Relaxed structures from a DFT study of a free-standing (011) film of 8 cation layers cut from monoclinic (P21/c) ZrO2; with 3 × (O replaced by 2 F) on each face per 38 Å² cell

They can include metastable forms, forms that only their symmetry keeps from distorting, and reference structures, such as a clean host or a free molecule. Many lattices were held, and may come from another functional. Learned potentials proposed many of the starting structures, and made any amorphous part.

A film (12 F, 26 O and 16 Zr atoms), relaxed in r2SCAN+rVV10:
54
Lattice="5.1297 0 0 0.84 7.3948 0 0 0 30.7" pbc="T T F"
F 2.489 4.681 7.019
F 1.566 1.101 7.188
F 3.685 0.352 8.644
F 5.099 5.29 8.589
F 0.589 2.961 8.776
Zr 1.976 4.678 8.822
Zr 1.821 1.184 9.061
O 1.868 6.662 9.303
O 2.99 2.948 9.454
F 3.546 5.237 10.448
Zr 5.181 6.697 10.356
O 0.293 1.261 10.637
Zr 4.548 3.133 10.772
O 0.881 4.617 10.853
O 2.808 0.599 10.999
O 3.336 3.484 12.303
O 5.849 6.682 12.372
Zr 1.444 0.755 12.512
O 0.639 2.743 12.71
Zr 1.767 4.743 12.833
O 3.082 6.28 13.204
O 2.968 1.276 13.813
Zr 4.247 2.81 14.163
O 5.379 4.818 14.316
O 0.249 0.849 14.54
Zr 4.658 6.809 14.452
O 2.642 4.035 14.677
O 3.428 7.11 16.018
O 4.99 2.879 16.155
Zr 1.411 4.345 16.247
O 5.815 6.334 16.419
Zr 0.989 0.943 16.532
O 2.268 2.489 16.881
O 3.051 4.846 17.402
Zr 4.269 6.4 17.899
O 4.596 0.991 18.019
Zr 3.821 2.993 18.159
O 5.387 4.464 18.335
O 1.926 0.359 18.369
O 2.538 3.205 19.712
F 2.67 5.841 19.835
Zr 0.666 0.614 19.904
O 5.227 6.483 19.945
O 5.018 2.505 20.066
Zr 0.995 4.461 20.322
O 2.242 0.853 21.169
O 4.391 4.511 21.499
Zr 3.499 2.561 21.639
Zr 3.872 6.448 21.83
F 4.63 0.709 21.881
F 1.633 3.38 22.044
F 1.842 5.886 21.998
F 3.732 2.611 23.511
F 4.105 6.586 23.681

A film (12 F, 26 O and 16 Zr atoms), relaxed in r2SCAN+rVV10:
54
Lattice="5.1297 0 0 0.84 7.3948 0 0 0 30.7" pbc="T T F"
F 1.955 4.579 7.023
F 1.487 1.146 7.194
F 3.593 0.385 8.66
F 4.222 5.274 8.713
F 0.594 3.053 8.82
Zr 2.19 4.711 8.875
Zr 1.726 1.201 9.065
O 1.675 6.648 9.208
O 2.983 2.911 9.53
Zr 5.068 6.697 10.383
O 0.208 1.259 10.638
Zr 4.559 3.148 10.794
O 0.836 4.674 10.754
F 3.391 5.318 10.875
O 2.688 0.559 10.993
O 3.295 3.395 12.325
O 5.809 6.691 12.366
Zr 1.401 0.77 12.546
O 0.626 2.775 12.683
Zr 1.799 4.76 12.798
O 3.014 6.313 13.305
O 2.951 1.273 13.829
Zr 4.231 2.818 14.163
O 5.38 4.829 14.29
O 0.233 0.88 14.54
Zr 4.652 6.814 14.468
O 2.633 4.046 14.663
O 3.423 7.132 16.037
O 4.983 2.904 16.159
Zr 1.403 4.365 16.231
O 5.805 6.35 16.41
Zr 0.985 0.965 16.536
O 2.264 2.511 16.87
O 3.041 4.866 17.394
Zr 4.257 6.419 17.902
O 4.59 1.009 18.016
Zr 3.814 3.014 18.153
O 5.376 4.487 18.333
O 1.921 0.389 18.374
O 2.528 3.225 19.706
F 2.666 5.861 19.824
Zr 0.658 0.636 19.906
O 5.221 6.505 19.945
O 5.008 2.525 20.062
Zr 0.988 4.482 20.316
O 2.233 0.874 21.17
O 4.382 4.532 21.492
Zr 3.492 2.584 21.635
Zr 3.867 6.469 21.825
F 4.622 0.731 21.88
F 1.625 3.4 22.039
F 1.835 5.906 21.987
F 3.736 2.641 23.505
F 4.101 6.601 23.677

A film (12 F, 26 O and 16 Zr atoms), relaxed in r2SCAN+rVV10:
54
Lattice="5.1297 0 0 0.84 7.3948 0 0 0 30.6" pbc="T T F"
F 2.113 4.825 6.976
F 1.114 0.666 7.214
F 3.051 2.449 8.137
F 4.323 7.333 8.687
Zr 2.167 4.225 8.756
Zr 1.668 0.944 8.983
O 0.724 2.798 8.97
F 1.522 6.309 9.006
O 3.914 4.685 9.681
F 2.764 2.225 10.519
Zr 4.998 6.377 10.473
O 0.134 0.921 10.6
Zr 4.75 3 10.724
O 1.099 4.597 10.806
O 3.218 7.105 10.958
O 3.629 3.869 12.318
Zr 1.377 0.613 12.504
O 0.719 2.655 12.534
O 5.729 6.505 12.45
Zr 1.814 4.643 12.833
O 3.154 1.197 13.346
O 2.874 6.245 13.592
Zr 4.27 2.802 14.084
O 5.356 4.746 14.353
Zr 4.694 6.803 14.388
O 0.296 0.929 14.469
O 2.472 3.611 14.628
O 2.748 0.173 15.972
O 4.925 2.854 16.131
Zr 1.366 4.375 16.212
O 5.835 6.432 16.247
Zr 0.951 0.981 16.516
O 3.186 4.933 17.008
O 2.066 2.587 17.254
Zr 4.247 6.535 17.767
O 4.501 1.129 18.066
Zr 3.843 3.17 18.096
O 5.461 4.673 18.149
O 2.431 7.309 18.282
O 2.842 4.074 19.643
O 4.962 6.581 19.794
Zr 0.47 0.783 19.876
O 5.087 2.863 20.001
F 2.456 1.559 20.08
Zr 1.062 4.801 20.127
O 2.146 6.494 20.919
O 4.496 0.986 21.63
Zr 3.552 2.841 21.617
F 4.539 4.871 21.594
Zr 3.891 6.955 21.845
F 1.739 3.847 21.913
F 2.169 1.336 22.463
F 4.11 3.118 23.385
F 3.939 6.353 23.624
